Relaxed point defects in CsMg4Ga5Te12 (P1)

Each is one defect in a periodic cell, named by the atoms that it adds and removes. Nearby atoms may have rearranged, and its site needn't be the most stable one. Unless it was free, the lattice is the bulk crystal's, which may come from another functional.

One Te vacancy (Cs3Ga15Mg12Te35, charge +2), relaxed in r2SCAN:
65
Lattice="-5.7603 5.3319 8.4003 -6.6988 4.0658 -8.4278 -9.4683 -13.2933 8.4666" pbc="T T T"
Mg -4.766 1.546 -4.266
Ga -8.663 3.315 -3.619
Te -6.876 1.855 -2.42
Te -10.603 3.793 -1.877
Te -11.245 -3.421 -1.22
Te -5.963 -1.748 -0.695
Mg -12.317 -5.86 -0.45
Mg -5.627 3.447 -0.517
Cs -9.534 0.029 0.027
Cs -12.444 9.308 0.062
Ga -9.55 5.223 0.174
Te -3.567 1.79 0.518
Te -13.156 1.856 0.511
Te -14.522 -5.542 1.343
Te -7.74 3.666 1.31
Mg -4.783 -0.604 1.534
Mg -14.292 -0.435 1.557
Te -8.629 -3.798 1.875
Te -11.541 5.527 1.882
Ga -9.546 -6.177 2.626
Te -2.668 -2.067 2.62
Te -12.218 -1.945 2.596
Ga -12.45 3.133 2.65
Ga -3.243 2.442 2.927
Te -16.398 0.195 3.219
Te -13.5 -9.209 3.279
Te -6.825 0.076 3.253
Ga -6.811 5.044 3.342
Ga -3.867 -4.317 3.369
Ga -13.379 -4.172 3.357
Te -7.587 -7.652 3.64
Te -10.48 1.682 3.655
Te -17.146 -7.726 3.787
Mg -7.606 -2.447 4.141
Te -11.389 -5.594 4.488
Te -14.287 3.75 4.511
Te -4.796 3.652 4.58
Mg -16.924 -1.997 4.692
Ga -11.482 -0.511 4.735
Ga -12.413 -7.937 5.253
Te -15.066 -3.871 5.31
Te -5.472 -3.767 5.335
Ga -5.812 1.224 5.344
Ga -15.292 1.409 5.268
Te -8.397 5.546 5.338
Mg -6.603 -6.219 5.852
Te -9.757 -2.074 5.922
Mg -9.589 3.069 5.931
Te -19.35 -2.048 5.96
Mg -16.219 -6.306 6.074
Te -10.483 -9.491 6.446
Te -13.452 -0.158 6.482
Te -7.446 1.877 7.239
Te -13.947 -7.412 7.296
Te -8.786 -5.606 7.653
Te -18.347 -5.714 7.779
Mg -8.476 -0.592 7.896
Ga -8.98 -8.068 8.059
Cs -12.433 -3.797 8.363
Ga -12.386 1.231 8.575
Te -16.062 -2.166 8.926
Te -10.596 -0.331 9.719
Mg -17.162 -4.497 9.992
Te -15.021 -6.048 10.974
Ga -14.3 -4.572 13.04

One Te vacancy (Cs3Ga15Mg12Te35, charge -2), loosely relaxed in r2SCAN:
65
Lattice="-5.7603 5.3319 8.4003 -6.6988 4.0658 -8.4278 -9.4683 -13.2933 8.4666" pbc="T T T"
Mg -4.706 1.575 -4.334
Ga -8.599 3.455 -3.739
Te -6.873 1.904 -2.524
Te -10.549 3.827 -1.961
Te -11.191 -3.37 -1.16
Te -5.912 -1.755 -0.681
Mg -5.514 3.423 -0.597
Mg -12.218 -5.902 -0.489
Cs -9.504 0.05 0.029
Ga -9.432 5.21 0.101
Te -13.205 1.812 0.535
Te -3.524 1.768 0.472
Te -7.627 3.686 1.269
Te -14.288 -5.562 1.352
Mg -4.714 -0.513 1.516
Mg -14.426 -0.486 1.605
Te -11.461 5.496 1.818
Te -8.603 -3.758 1.911
Te -2.663 -2.075 2.587
Te -12.29 -1.941 2.64
Ga -12.431 3.138 2.618
Ga -9.575 -6.127 2.741
Te -13.523 -9.261 3.089
Te -6.792 0.039 3.238
Te -16.493 0.074 3.323
Ga -6.738 5.17 3.31
Ga -3.87 -4.313 3.378
Ga -13.472 -4.219 3.429
Te -17.089 -7.647 3.638
Te -10.486 1.673 3.668
Te -7.883 -7.697 4.006
Mg -7.594 -2.452 4.186
Mg -17.438 -2.431 4.27
Te -11.459 -5.614 4.523
Te -14.302 3.693 4.475
Te -4.723 3.684 4.456
Ga -11.509 -0.536 4.734
Ga -12.007 -8.298 5.051
Ga -5.708 1.323 5.227
Ga -15.369 1.341 5.28
Te -8.415 5.521 5.313
Te -15.156 -3.754 5.374
Te -5.481 -3.82 5.358
Ga -9.578 -9.168 5.606
Mg -15.981 -6.358 5.9
Te -9.776 -2.088 5.947
Mg -9.559 3.08 5.923
Te -19.551 -1.781 6.04
Mg -6.715 -6.239 6.06
Te -13.452 -0.165 6.509
Te -13.756 -7.589 7.014
Te -7.39 1.857 7.161
Te -18.141 -5.785 7.651
Te -8.831 -5.743 7.809
Mg -8.473 -0.586 7.883
Ga -9.375 -8.366 8.199
Cs -21.738 -3.905 8.379
Cs -12.513 -4.213 8.636
Ga -12.395 1.232 8.585
Te -15.926 -2.13 8.984
Te -10.604 -0.349 9.728
Mg -17.102 -4.52 9.923
Te -11.336 -7.887 10.252
Ga -12.323 -10.168 11.063
Te -15.163 -5.79 11.407

One Te vacancy (Cs3Ga15Mg12Te35, charge +1, atomic moments summing to 0.5 μB), relaxed in r2SCAN:
65
Lattice="-5.7603 5.3319 8.4003 -6.6988 4.0658 -8.4278 -9.4683 -13.2933 8.4666" pbc="T T T"
Mg -4.739 1.56 -4.259
Ga -8.653 3.317 -3.62
Te -6.872 1.847 -2.421
Te -10.598 3.786 -1.875
Te -11.265 -3.426 -1.217
Te -5.953 -1.751 -0.68
Mg -5.629 3.452 -0.521
Mg -12.437 -5.839 -0.392
Cs -9.572 -0.022 0.036
Cs -16.12 -9.238 0.124
Ga -9.541 5.219 0.18
Te -3.566 1.795 0.516
Te -13.154 1.861 0.541
Te -7.746 3.64 1.311
Te -14.57 -5.493 1.412
Mg -4.773 -0.594 1.543
Mg -14.312 -0.466 1.523
Te -8.644 -3.803 1.88
Te -11.528 5.536 1.894
Ga -9.569 -6.197 2.637
Te -2.658 -2.063 2.616
Te -12.236 -1.952 2.613
Ga -12.451 3.15 2.664
Ga -3.235 2.443 2.924
Te -16.386 0.182 3.237
Te -13.507 -9.215 3.254
Te -6.824 0.058 3.264
Ga -6.811 5.048 3.325
Ga -3.865 -4.313 3.374
Ga -13.401 -4.199 3.373
Te -7.604 -7.664 3.636
Te -10.486 1.688 3.669
Te -17.139 -7.723 3.784
Mg -7.614 -2.473 4.151
Te -11.394 -5.6 4.506
Te -14.29 3.757 4.525
Te -4.796 3.649 4.574
Mg -16.939 -1.99 4.742
Ga -11.495 -0.512 4.731
Ga -12.39 -7.971 5.243
Te -5.479 -3.8 5.33
Ga -5.807 1.222 5.347
Ga -15.312 1.412 5.282
Te -8.386 5.529 5.338
Te -15.048 -3.833 5.375
Mg -6.693 -6.229 5.909
Te -9.767 -2.065 5.924
Mg -9.578 3.062 5.942
Te -19.39 -2.035 5.953
Mg -16.208 -6.273 6.062
Te -10.507 -9.46 6.442
Te -13.45 -0.144 6.495
Te -13.965 -7.424 7.263
Te -7.431 1.874 7.254
Ga -8.469 -8.096 7.658
Te -8.827 -5.522 7.66
Te -18.355 -5.724 7.764
Mg -8.467 -0.603 7.897
Cs -12.408 -3.845 8.39
Ga -12.393 1.227 8.59
Te -16.105 -2.14 8.917
Te -10.585 -0.33 9.72
Mg -17.165 -4.493 9.973
Te -15.028 -6.06 10.941
Ga -14.387 -4.57 13.045

One Te vacancy (Cs3Ga15Mg12Te35, charge -1, atomic moments summing to 0.5 μB), relaxed in r2SCAN:
65
Lattice="-5.7603 5.3319 8.4003 -6.6988 4.0658 -8.4278 -9.4683 -13.2933 8.4666" pbc="T T T"
Mg -4.697 1.57 -4.319
Ga -8.61 3.434 -3.676
Te -6.834 1.919 -2.485
Te -10.586 3.792 -1.929
Te -11.277 -3.349 -1.206
Te -5.875 -1.704 -0.687
Mg -5.433 3.43 -0.581
Mg -12.461 -5.756 -0.466
Cs -9.53 0.044 0.003
Ga -9.454 5.192 0.107
Te -13.227 1.777 0.568
Te -3.466 1.796 0.552
Te -7.602 3.684 1.245
Te -14.392 -5.581 1.533
Mg -4.7 -0.496 1.549
Mg -14.418 -0.549 1.618
Te -8.62 -3.68 1.815
Te -11.46 5.489 1.84
Ga -9.584 -6.061 2.561
Te -2.664 -2.074 2.637
Ga -12.45 3.12 2.641
Te -12.278 -1.994 2.68
Te -13.414 -9.256 3.168
Te -6.805 0.065 3.24
Ga -6.738 5.118 3.304
Ga -3.887 -4.312 3.4
Te -16.482 0.022 3.362
Te -7.759 -7.622 3.642
Ga -13.424 -4.25 3.554
Te -17.063 -7.677 3.712
Te -10.478 1.683 3.671
Mg -7.617 -2.44 4.143
Te -11.317 -5.672 4.516
Mg -17.442 -2.375 4.471
Te -14.319 3.694 4.503
Te -4.754 3.68 4.531
Ga -11.497 -0.527 4.743
Ga -9.356 -9.501 4.782
Ga -11.78 -8.348 5.057
Te -5.555 -3.85 5.343
Ga -15.374 1.339 5.296
Ga -5.747 1.301 5.265
Te -8.348 5.569 5.314
Te -15.128 -3.79 5.484
Mg -6.793 -6.306 5.933
Te -9.762 -2.082 5.943
Mg -9.529 3.106 5.918
Mg -15.842 -6.44 5.955
Te -13.44 -0.145 6.518
Te -13.521 -7.64 7.03
Te -7.403 1.858 7.201
Te -18.13 -5.843 7.568
Te -8.848 -5.822 7.81
Mg -8.465 -0.597 7.9
Cs -21.789 -3.953 8.488
Cs -12.416 -4.029 8.479
Ga -12.361 1.277 8.558
Ga -9.58 -8.214 8.729
Te -16.116 -2.046 8.844
Te -10.599 -0.319 9.724
Mg -17.178 -4.478 9.784
Te -11.522 -7.788 10.56
Te -15.128 -5.879 11.033
Ga -12.327 -10.206 11.201
Te -13.137 -5.702 14.443

One Te vacancy (Cs3Ga15Mg12Te35, charge -3, atomic moments summing to 0.6 μB), loosely relaxed in r2SCAN:
65
Lattice="-5.7603 5.3319 8.4003 -6.6988 4.0658 -8.4278 -9.4683 -13.2933 8.4666" pbc="T T T"
Mg -4.714 1.625 -4.35
Ga -8.607 3.486 -3.733
Te -6.89 1.912 -2.532
Te -10.573 3.847 -1.97
Te -11.217 -3.401 -1.165
Te -5.915 -1.741 -0.67
Mg -5.537 3.443 -0.604
Mg -12.23 -5.956 -0.486
Cs -9.535 0.015 0.035
Ga -9.439 5.255 0.081
Te -13.195 1.83 0.539
Te -3.55 1.799 0.493
Te -7.677 3.665 1.236
Te -14.271 -5.499 1.35
Mg -4.727 -0.491 1.527
Mg -14.397 -0.484 1.594
Te -11.463 5.526 1.815
Te -8.601 -3.776 1.912
Te -2.677 -2.055 2.598
Te -12.245 -1.898 2.637
Ga -12.427 3.17 2.615
Ga -9.532 -6.18 2.767
Te -13.57 -9.225 3.066
Te -6.82 0.02 3.242
Te -16.456 0.046 3.327
Ga -6.774 5.154 3.263
Ga -3.871 -4.307 3.388
Ga -13.369 -4.23 3.413
Te -17.103 -7.61 3.655
Te -10.479 1.716 3.682
Te -7.878 -7.779 4.008
Mg -7.61 -2.477 4.192
Mg -17.319 -2.485 4.318
Te -11.394 -5.585 4.532
Te -14.307 3.696 4.482
Te -4.777 3.694 4.455
Ga -11.491 -0.503 4.737
Ga -11.973 -8.31 5.066
Ga -5.739 1.336 5.216
Ga -15.377 1.338 5.285
Te -8.427 5.546 5.289
Te -5.5 -3.851 5.362
Te -15.029 -3.76 5.383
Ga -9.586 -9.421 5.575
Mg -15.984 -6.315 5.923
Mg -9.561 3.114 5.933
Mg -6.754 -6.287 6.047
Te -9.774 -2.066 5.96
Te -19.413 -1.951 6.03
Te -13.439 -0.146 6.511
Te -13.792 -7.58 7.02
Te -7.401 1.876 7.169
Te -18.202 -5.734 7.615
Te -8.813 -5.707 7.813
Mg -8.462 -0.575 7.891
Ga -9.475 -8.377 8.177
Cs -21.764 -3.811 8.38
Ga -12.394 1.238 8.592
Cs -12.492 -4.259 8.663
Te -15.916 -2.145 8.997
Te -10.59 -0.338 9.729
Mg -17.145 -4.512 9.921
Te -11.35 -7.858 10.335
Ga -12.346 -10.132 11.093
Te -15.159 -5.859 11.272

One Mg vacancy (Cs3Ga15Mg11Te36, charge -2), relaxed in r2SCAN:
65
Lattice="-5.7603 5.3319 8.4003 -6.6988 4.0658 -8.4278 -9.4683 -13.2933 8.4666" pbc="T T T"
Mg -4.85 1.601 -4.16
Ga -8.614 3.412 -3.664
Te -6.92 2 -2.388
Te -10.606 3.873 -1.93
Te -11.18 -3.387 -1.199
Te -5.953 -1.744 -0.669
Mg -12.225 -5.857 -0.518
Cs -9.434 0.233 0.004
Cs -0.081 0.056 0.053
Ga -9.448 5.215 0.172
Te -3.696 1.814 0.437
Te -13.168 1.853 0.546
Te -7.485 3.771 1.047
Te -14.335 -5.587 1.318
Mg -4.745 -0.444 1.524
Mg -14.327 -0.465 1.56
Te -8.603 -3.817 1.908
Te -11.474 5.525 1.899
Te -12.238 -1.974 2.627
Te -2.722 -2.035 2.607
Ga -9.546 -6.2 2.687
Ga -12.439 3.18 2.659
Te -13.474 -9.234 3.289
Te -6.846 0.047 3.254
Te -16.401 0.076 3.274
Ga -6.875 4.967 3.257
Ga -13.408 -4.254 3.407
Ga -3.859 -4.281 3.381
Te -7.59 -7.673 3.703
Te -17.16 -7.617 3.743
Te -10.481 1.696 3.67
Mg -17.159 -2.463 4.172
Mg -7.587 -2.451 4.167
Te -4.787 3.67 4.448
Te -11.392 -5.642 4.526
Te -14.298 3.731 4.521
Ga -11.477 -0.524 4.727
Ga -5.751 1.318 5.252
Ga -15.304 1.356 5.255
Te -8.431 5.528 5.286
Ga -12.513 -7.984 5.368
Te -15.062 -3.825 5.363
Te -5.506 -3.844 5.36
Te -9.752 -2.077 5.948
Mg -9.584 3.099 5.95
Mg -6.675 -6.3 5.969
Te -19.303 -2.017 5.951
Mg -16.179 -6.34 6.064
Te -10.534 -9.51 6.544
Te -13.426 -0.171 6.504
Te -7.417 1.889 7.191
Te -14.081 -7.567 7.299
Te -8.777 -5.764 7.766
Te -18.368 -5.667 7.757
Mg -8.446 -0.563 7.888
Cs -12.449 -4.159 8.422
Ga -9.488 -8.129 8.617
Ga -12.361 1.235 8.589
Te -15.999 -2.168 8.955
Te -10.569 -0.344 9.728
Mg -17.174 -4.502 9.988
Te -11.462 -7.863 10.345
Ga -12.431 -10.317 11.034
Te -15.087 -5.999 11.066
Ga -14.377 -4.562 13.165

One Mg vacancy (Cs3Ga15Mg11Te36, charge -1, atomic moments summing to 0.6 μB), relaxed in r2SCAN:
65
Lattice="-5.7603 5.3319 8.4003 -6.6988 4.0658 -8.4278 -9.4683 -13.2933 8.4666" pbc="T T T"
Mg -4.764 1.614 -4.281
Ga -8.617 3.556 -3.702
Te -6.686 2.406 -2.374
Te -10.581 3.891 -1.931
Te -11.165 -3.371 -1.163
Te -5.927 -1.765 -0.613
Mg -12.226 -5.839 -0.502
Cs -9.364 0.284 0.005
Ga -9.481 5.244 0.191
Te -3.715 1.746 0.409
Te -13.15 1.842 0.543
Te -7.563 3.776 1.135
Te -14.363 -5.578 1.318
Mg -14.316 -0.47 1.576
Mg -4.703 -0.495 1.583
Te -11.525 5.522 1.889
Te -8.617 -3.822 1.955
Ga -9.561 -6.209 2.737
Te -12.245 -2.002 2.654
Te -2.639 -2.05 2.67
Ga -12.43 3.149 2.665
Te -13.451 -9.238 3.128
Te -6.829 0.036 3.266
Te -16.381 0.056 3.314
Ga -6.856 4.998 3.301
Ga -13.436 -4.264 3.423
Ga -3.835 -4.291 3.425
Te -17.192 -7.53 3.627
Te -7.584 -7.665 3.726
Te -10.477 1.672 3.684
Mg -17.186 -2.491 4.167
Mg -7.585 -2.455 4.204
Te -4.778 3.676 4.443
Te -14.27 3.717 4.543
Te -11.458 -5.677 4.589
Ga -11.485 -0.544 4.749
Ga -12.528 -8.077 5.26
Ga -15.296 1.341 5.303
Ga -5.76 1.325 5.253
Te -8.444 5.535 5.298
Te -15.085 -3.878 5.404
Te -5.478 -3.825 5.389
Mg -16.276 -6.348 5.994
Mg -6.649 -6.283 5.99
Te -9.758 -2.088 5.977
Te -19.304 -2.018 5.969
Mg -9.592 3.086 5.961
Te -10.544 -9.518 6.524
Te -13.422 -0.188 6.535
Te -14.375 -8.066 7.088
Te -7.411 1.895 7.197
Te -18.385 -5.667 7.73
Te -8.77 -5.747 7.767
Mg -8.439 -0.564 7.905
Cs -9.554 -13.22 8.476
Cs -12.406 -4.103 8.479
Ga -9.495 -8.11 8.594
Ga -12.372 1.21 8.629
Te -15.976 -2.129 8.966
Te -10.549 -0.334 9.766
Mg -17.104 -4.501 9.907
Te -11.525 -7.808 10.259
Ga -12.501 -10.259 10.947
Te -15.066 -6.003 11.059
Ga -14.357 -4.561 13.166

One Ga vacancy (Cs3Ga14Mg12Te36, charge -3), relaxed in r2SCAN:
65
Lattice="-5.7603 5.3319 8.4003 -6.6988 4.0658 -8.4278 -9.4683 -13.2933 8.4666" pbc="T T T"
Mg -4.756 1.618 -4.272
Ga -8.647 3.519 -3.688
Te -6.931 1.932 -2.483
Te -10.615 3.83 -1.909
Te -11.19 -3.451 -1.221
Te -5.958 -1.74 -0.612
Mg -5.607 3.429 -0.54
Mg -12.286 -5.893 -0.391
Cs -9.599 -0.043 0.077
Ga -9.533 5.26 0.139
Te -13.134 1.85 0.578
Te -3.682 1.801 0.603
Te -14.4 -5.257 1.174
Te -7.748 3.676 1.288
Mg -14.309 -0.57 1.45
Mg -4.802 -0.51 1.614
Te -8.613 -3.863 1.927
Te -11.515 5.585 1.869
Te -12.202 -1.968 2.641
Te -2.673 -2 2.62
Ga -9.516 -6.285 2.706
Ga -12.427 3.191 2.652
Te -13.533 -9.204 3.186
Ga -13.389 -4.338 3.296
Te -6.897 -0.065 3.333
Te -16.329 0.022 3.25
Ga -3.831 -4.282 3.391
Ga -6.813 5.034 3.379
Te -17.189 -7.555 3.723
Te -10.483 1.738 3.716
Mg -17.166 -2.525 4.143
Mg -7.635 -2.607 4.263
Te -11.37 -5.668 4.511
Te -14.289 3.711 4.504
Te -4.844 3.633 4.568
Ga -11.451 -0.528 4.722
Ga -12.313 -8.095 5.22
Ga -15.325 1.316 5.246
Ga -5.837 1.272 5.298
Te -8.457 5.539 5.344
Te -5.471 -3.926 5.353
Te -14.954 -3.774 5.357
Mg -16.144 -6.2 5.947
Te -19.278 -1.993 5.928
Te -9.817 -2.142 5.972
Mg -9.605 3.085 5.992
Mg -6.767 -6.365 6.05
Te -10.439 -9.342 6.5
Te -13.414 -0.159 6.506
Te -14.009 -7.475 7.148
Te -7.468 1.835 7.247
Te -8.763 -5.442 7.597
Te -18.315 -5.698 7.715
Mg -8.458 -0.674 7.893
Cs -9.423 -12.821 8.466
Cs -12.269 -4.243 8.539
Ga -12.386 1.203 8.598
Te -15.961 -2.208 8.935
Te -10.552 -0.328 9.735
Mg -17.169 -4.496 9.967
Te -11.371 -7.884 10.338
Te -15.1 -6.046 11.013
Ga -12.42 -10.04 11.139
Te -13.287 -2.394 12.063
Ga -14.41 -4.576 13.155

One Ga vacancy (Cs3Ga14Mg12Te36, charge -2, atomic moments summing to 0.6 μB), relaxed in r2SCAN:
65
Lattice="-5.7603 5.3319 8.4003 -6.6988 4.0658 -8.4278 -9.4683 -13.2933 8.4666" pbc="T T T"
Mg -4.792 1.62 -4.312
Ga -8.648 3.512 -3.694
Te -6.938 1.923 -2.497
Te -10.624 3.842 -1.931
Te -11.123 -3.408 -1.244
Te -5.952 -1.746 -0.617
Mg -5.614 3.413 -0.55
Mg -12.3 -5.796 -0.449
Cs -9.539 0.003 0.058
Ga -9.546 5.245 0.13
Te -13.13 1.829 0.547
Te -3.671 1.805 0.587
Te -14.432 -5.041 1.14
Te -7.756 3.674 1.273
Mg -14.245 -0.541 1.537
Mg -4.789 -0.506 1.602
Te -8.61 -3.836 1.923
Te -11.538 5.517 1.863
Te -2.696 -2.033 2.638
Ga -9.541 -6.249 2.674
Te -12.124 -1.936 2.699
Ga -12.411 3.128 2.664
Te -13.596 -9.183 3.129
Te -16.321 0.017 3.268
Te -6.879 0.014 3.311
Ga -6.83 5.052 3.346
Ga -3.845 -4.31 3.411
Ga -13.379 -4.223 3.352
Te -17.197 -7.556 3.711
Te -10.46 1.686 3.735
Mg -17.203 -2.519 4.177
Mg -7.607 -2.516 4.21
Te -11.397 -5.672 4.505
Te -14.266 3.694 4.505
Te -4.849 3.686 4.553
Ga -11.427 -0.553 4.806
Ga -12.386 -8.106 5.181
Ga -15.267 1.303 5.245
Ga -5.82 1.325 5.297
Te -8.478 5.564 5.303
Te -5.501 -3.89 5.37
Te -14.976 -3.758 5.385
Te -19.326 -1.932 5.938
Mg -6.681 -6.378 5.966
Mg -16.187 -6.203 5.952
Te -9.718 -2.131 6.035
Mg -9.594 3.109 5.983
Te -10.536 -9.416 6.424
Te -13.392 -0.188 6.546
Te -14.039 -7.478 7.13
Te -7.438 1.903 7.255
Te -18.359 -5.699 7.714
Mg -8.422 -0.584 7.939
Te -8.569 -6.154 7.958
Cs -9.483 -12.866 8.401
Cs -12.168 -4.361 8.533
Ga -12.365 1.209 8.621
Te -16.044 -2.158 8.92
Te -10.552 -0.347 9.758
Mg -17.204 -4.479 9.947
Te -11.417 -7.88 10.382
Te -15.115 -6.029 10.958
Ga -12.443 -10.06 11.144
Te -13.325 -2.383 12.02
Ga -14.46 -4.565 13.104

One interstitial Te atom (Cs3Ga15Mg12Te37, charge -2), loosely relaxed in r2SCAN:
67
Lattice="-5.7603 5.3319 8.4003 -6.6988 4.0658 -8.4278 -9.4683 -13.2933 8.4666" pbc="T T T"
Mg -4.852 1.783 -4.476
Ga -8.68 3.546 -3.757
Te -6.882 2.127 -2.535
Te -10.717 3.839 -2.059
Te -11.182 -3.358 -1.084
Te -5.957 -1.685 -0.643
Mg -5.807 3.795 -0.372
Mg -12.167 -5.859 -0.32
Cs -9.536 -0.048 0.012
Ga -9.651 5.202 0.011
Te -3.816 1.983 0.509
Te -13.133 1.895 0.568
Te -8.181 3.321 1.123
Mg -4.829 -0.382 1.557
Te -14.132 -5.46 1.665
Mg -14.204 -0.375 1.744
Te -11.63 5.59 1.771
Te -8.574 -3.805 1.961
Te -13.843 -9.228 2.483
Te -2.754 -1.967 2.571
Ga -9.401 -6.246 2.723
Ga -12.436 3.236 2.664
Te -12.118 -1.902 2.771
Ga -7.067 4.819 3.021
Te -6.965 0.038 3.234
Ga -3.878 -4.222 3.419
Te -16.307 0.128 3.416
Te -17.197 -7.564 3.549
Ga -13.134 -4.184 3.658
Te -10.531 1.72 3.729
Te -7.382 -7.522 3.888
Mg -7.641 -2.453 4.24
Te -4.985 3.697 4.4
Ga -12.411 -8.229 4.475
Mg -17.005 -2.362 4.47
Te -14.289 3.818 4.541
Te -11.202 -5.773 4.591
Ga -11.464 -0.464 4.867
Te -8.586 5.537 5.06
Ga -5.856 1.331 5.202
Ga -8.473 -9.448 5.363
Te -5.478 -3.738 5.42
Ga -15.279 1.456 5.381
Te -14.88 -3.788 5.565
Mg -16.052 -6.345 5.835
Mg -9.647 3.152 5.929
Te -9.769 -2.074 6.063
Te -19.238 -1.94 6.083
Mg -6.653 -6.144 6.174
Te -13.758 -7.686 6.645
Te -13.423 -0.097 6.602
Te -7.49 1.917 7.155
Te -10.209 -9.411 7.28
Te -18.378 -5.833 7.397
Te -8.695 -5.648 8.027
Mg -8.441 -0.54 7.955
Cs -12.402 -4.323 8.65
Ga -12.344 1.291 8.654
Te -15.87 -2.188 8.969
Ga -9.264 -7.966 9.114
Mg -17.105 -4.712 9.647
Te -10.562 -0.299 9.785
Te -15.183 -6.985 9.874
Te -11.392 -7.68 10.657
Ga -12.474 -10.102 11.133
Te -16.324 -4.657 12.317
Cs -15.429 -7.802 16.547

One interstitial Te atom (Cs3Ga15Mg12Te37, charge -1, atomic moments summing to 0.6 μB), loosely relaxed in r2SCAN:
67
Lattice="-5.7603 5.3319 8.4003 -6.6988 4.0658 -8.4278 -9.4683 -13.2933 8.4666" pbc="T T T"
Mg -4.813 1.658 -4.495
Ga -8.67 3.517 -3.808
Te -6.939 1.929 -2.657
Te -10.667 3.844 -2.075
Te -11.16 -3.344 -1.105
Te -5.969 -1.716 -0.674
Mg -5.706 3.397 -0.65
Mg -12.175 -5.812 -0.32
Cs -9.525 0.009 0.015
Ga -9.603 5.224 -0.026
Te -13.132 1.875 0.531
Te -3.692 1.861 0.507
Te -7.967 3.442 1.038
Mg -4.82 -0.461 1.535
Te -14.204 -5.454 1.614
Mg -14.231 -0.379 1.707
Te -11.578 5.543 1.728
Te -8.595 -3.819 1.959
Te -2.726 -2.006 2.527
Ga -12.428 3.199 2.633
Te -13.885 -9.191 2.734
Te -12.147 -1.923 2.72
Ga -9.45 -6.226 2.791
Ga -6.992 4.844 3.044
Te -6.938 0.05 3.206
Ga -3.867 -4.249 3.394
Te -16.345 0.123 3.369
Te -17.177 -7.549 3.598
Ga -13.193 -4.183 3.625
Te -10.504 1.699 3.671
Te -7.396 -7.504 3.9
Mg -7.621 -2.447 4.209
Mg -17.025 -2.36 4.421
Te -4.936 3.703 4.384
Te -14.287 3.773 4.502
Te -11.276 -5.742 4.656
Ga -12.448 -8.21 4.774
Ga -11.46 -0.484 4.808
Te -8.544 5.473 5.076
Ga -5.841 1.323 5.185
Ga -15.293 1.423 5.339
Ga -8.385 -9.444 5.398
Te -5.452 -3.721 5.393
Te -14.918 -3.781 5.545
Mg -16.128 -6.29 5.913
Mg -9.642 3.084 5.916
Te -9.764 -2.079 6.012
Te -19.218 -1.96 6.101
Mg -6.628 -6.116 6.17
Te -13.419 -0.116 6.561
Te -13.908 -7.625 6.936
Te -7.461 1.897 7.148
Te -10.227 -9.442 7.243
Te -18.442 -5.749 7.451
Mg -8.446 -0.56 7.924
Te -8.731 -5.623 7.966
Cs -12.36 -4.134 8.609
Ga -12.361 1.264 8.637
Te -15.907 -2.151 9.022
Ga -9.316 -7.909 9.06
Mg -17.318 -4.497 9.697
Te -10.567 -0.317 9.759
Te -15.259 -6.487 10.251
Te -11.445 -7.674 10.611
Ga -12.446 -10.121 11.113
Te -16.266 -4.7 12.426
Cs -15.358 -7.87 16.614

One interstitial Cs atom (Cs4Ga15Mg12Te36, charge +1), relaxed in r2SCAN:
67
Lattice="-5.7603 5.3319 8.4003 -6.6988 4.0658 -8.4278 -9.4683 -13.2933 8.4666" pbc="T T T"
Cs -6.743 3.255 -6.913
Mg -4.777 1.53 -4.206
Ga -8.782 3.467 -3.605
Te -6.962 1.93 -2.502
Te -10.689 3.821 -1.845
Te -11.156 -3.347 -1.128
Te -5.998 -1.756 -0.668
Mg -5.528 3.385 -0.597
Mg -12.162 -5.788 -0.393
Cs -9.537 0.055 0.068
Ga -9.569 5.209 0.177
Te -3.514 1.693 0.458
Te -13.136 1.832 0.534
Te -7.696 3.648 1.191
Te -14.348 -5.699 1.378
Mg -14.248 -0.478 1.568
Mg -4.904 -0.482 1.553
Te -8.628 -3.789 1.931
Te -11.468 5.291 2.018
Ga -9.525 -6.175 2.688
Te -12.23 -2.046 2.672
Te -2.998 -2.082 2.798
Ga -12.51 2.97 2.757
Te -16.319 0.188 3.216
Te -6.957 0.048 3.304
Ga -6.83 4.969 3.277
Ga -13.405 -4.299 3.431
Te -13.338 -9.243 3.459
Ga -3.997 -4.424 3.525
Te -7.521 -7.578 3.663
Te -10.537 1.538 3.733
Te -17.216 -7.555 3.935
Mg -16.962 -2.366 4.029
Mg -7.641 -2.489 4.23
Te -4.781 3.555 4.345
Te -11.338 -5.572 4.579
Te -14.327 3.702 4.573
Ga -11.525 -0.65 4.822
Te -8.562 5.322 5.187
Ga -15.317 1.329 5.323
Ga -5.83 1.265 5.287
Ga -12.366 -7.865 5.403
Te -15.023 -3.773 5.396
Te -5.589 -3.865 5.482
Te -18.991 -1.72 5.798
Mg -9.657 2.911 6.002
Mg -6.69 -6.34 6.056
Te -9.744 -2.103 6.058
Mg -16.272 -6.144 6.156
Te -10.441 -9.364 6.515
Te -13.472 -0.213 6.569
Te -14.051 -7.38 7.317
Te -7.388 1.934 7.274
Te -8.783 -5.772 7.828
Te -18.459 -5.657 7.89
Mg -8.429 -0.551 7.967
Cs -12.333 -3.947 8.502
Ga -12.405 1.22 8.613
Ga -9.385 -8.13 8.682
Te -15.987 -2.188 8.991
Te -10.592 -0.327 9.754
Mg -17.118 -4.489 10.06
Te -11.431 -7.851 10.324
Ga -12.329 -10.246 11.033
Te -15.046 -6.034 11.109
Ga -14.25 -4.433 13.114
Cs -15.095 -7.383 15.389
